Relaxed surfaces of AgO2Ca2Cl (R-3m)

Miller indices refer to the conventional cell with roughly a = 3.7 Å, c = 28.1 Å. A slab's termination, or an adsorbate's site, needn't be the most stable one. Unless it was free, the lattice is the bulk crystal's, which may come from another functional.

A (0001) slab (4 Ag, 8 Ca, 4 Cl and 8 O atoms), relaxed in r2SCAN:
24
Lattice="3.7014 0 0 0 6.411 0 0 0 34.0707" pbc="T T F"
Cl 0 0.238 7.696
Ca 1.851 5.441 9.417
Ca 0 2.043 9.745
O 0 4.253 10.066
O 1.851 1.043 10.375
Ag 0 4.327 12.147
Ag 1.851 1 12.397
O 0 4.295 14.217
O 1.851 1.053 14.428
Ca 1.851 3.231 14.915
Ca 0 6.385 15.04
Cl 0 2.185 17.033
Cl 1.851 5.294 17.038
Ca 1.851 1.094 19.031
Ca 0 4.249 19.155
O 0 0.015 19.643
O 1.851 3.184 19.854
Ag 0 0.069 21.673
Ag 1.851 3.152 21.924
O 0 0.026 23.695
O 1.851 3.227 24.005
Ca 1.851 5.437 24.326
Ca 0 2.039 24.654
Cl 1.851 0.831 26.374

A (0001) slab (2 Ag, 4 Ca, 2 Cl and 4 O atoms), relaxed in r2SCAN with the first 6 atoms held:
12
Lattice="3.7014 0 0 -1.8507 3.2055 0 0 0 32.0147" pbc="T T F"
Ag 1.851 1.069 12.273
O 1.851 1.069 14.321
Ca 0 0 14.979
Cl 0 2.137 17.035
Ca 1.851 1.069 19.091
O 0 0 19.749
Cl 0 0 7.634
Ca 0 2.137 9.348
O 1.851 1.069 10.29
Ag 0 0 21.799
O 0 0 23.914
Ca 0 2.137 24.368

A (10-14) slab (5 Ag, 10 Ca, 5 Cl and 10 O atoms), relaxed in r2SCAN:
30
Lattice="3.7014 0 0 0 10.4403 0 0 0 28.3958" pbc="T T F"
O 0 1.813 7.837
Cl 0 5.277 8.107
Ca 1.851 2.829 8.209
Ag 0 10.391 8.543
Ca 1.851 7.393 8.651
O 0 8.425 9.201
O 1.851 3.212 10.444
Ca 0 4.193 11.123
Ag 1.851 1.318 11.244
Cl 1.851 6.521 11.285
Ca 0 8.864 11.427
O 1.851 9.883 12.108
O 0 4.492 13.351
Ca 1.851 5.504 14.073
Ag 0 2.625 14.198
Cl 0 7.845 14.198
Ca 1.851 10.186 14.323
O 0 0.758 15.045
O 1.851 5.806 16.287
Ca 0 6.825 16.968
Cl 1.851 9.168 17.111
Ag 1.851 3.932 17.152
Ca 0 1.056 17.273
O 1.851 2.037 17.952
O 0 7.264 19.195
Ca 1.851 8.297 19.744
Ag 0 5.298 19.853
Ca 1.851 2.42 20.187
Cl 0 10.412 20.289
O 0 3.436 20.558

A (10-17) slab (10 Ag, 20 Ca, 10 Cl and 20 O atoms), relaxed in r2SCAN:
60
Lattice="7.4028 0 0 -1.8507 12.111 0 0 0 27.6351" pbc="T T F"
Cl 3.693 4.811 7.395
O 3.709 1.453 7.839
O -0.001 1.759 7.831
Ca 1.949 2.653 7.984
Ca 5.458 2.668 7.972
Ag 7.389 0.086 8.95
Ag 1.869 11.98 9
Ca 3.717 9.211 9.814
Ca -0.013 9.255 9.809
Cl 1.797 7.049 9.915
Cl 5.599 7.065 9.923
O 5.559 3.625 10.04
O 5.54 10.413 10.046
O 1.85 3.611 10.051
O 1.864 10.298 10.17
Ca 3.7 4.81 10.282
Ca 0.006 4.697 10.55
Ag 1.872 1.995 11.312
Ag 5.534 2.003 11.294
Ca 5.548 11.368 12.11
Ca 1.855 11.337 12.175
O 3.698 5.567 12.442
O 1.85 0.376 12.594
O 5.553 0.39 12.583
O 0.005 5.552 12.604
Cl -0.022 9.023 12.582
Cl 3.723 9.017 12.591
Ca 1.864 6.715 12.959
Ca 5.539 6.695 12.975
Ag 3.689 3.939 13.7
Ag 0.013 3.98 13.936
Ca 1.837 1.204 14.677
Ca 5.566 1.223 14.661
O 3.697 2.366 15.031
O 1.852 7.543 15.041
Cl 5.53 11.013 15.044
O 5.551 7.528 15.052
Cl 1.872 11.006 15.053
O 0.004 2.352 15.193
Ca -0.005 8.692 15.46
Ca 3.706 8.662 15.525
Ag 1.83 5.924 16.323
Ag 5.57 5.916 16.341
Ca 3.695 3.221 17.086
Ca 0.001 3.109 17.353
O -0.014 9.731 17.465
O 1.851 4.308 17.584
O 5.545 4.293 17.595
O 3.714 9.617 17.589
Cl 1.904 0.87 17.72
Cl 5.505 0.854 17.712
Ca 1.864 10.775 17.826
Ca 5.537 10.818 17.821
Ag -0.018 8.049 18.635
Ag 3.716 7.833 18.685
Ca 1.752 5.266 19.651
Ca 5.646 5.251 19.663
O 3.702 6.16 19.804
O -0.008 6.466 19.796
Cl 0.008 3.108 20.24
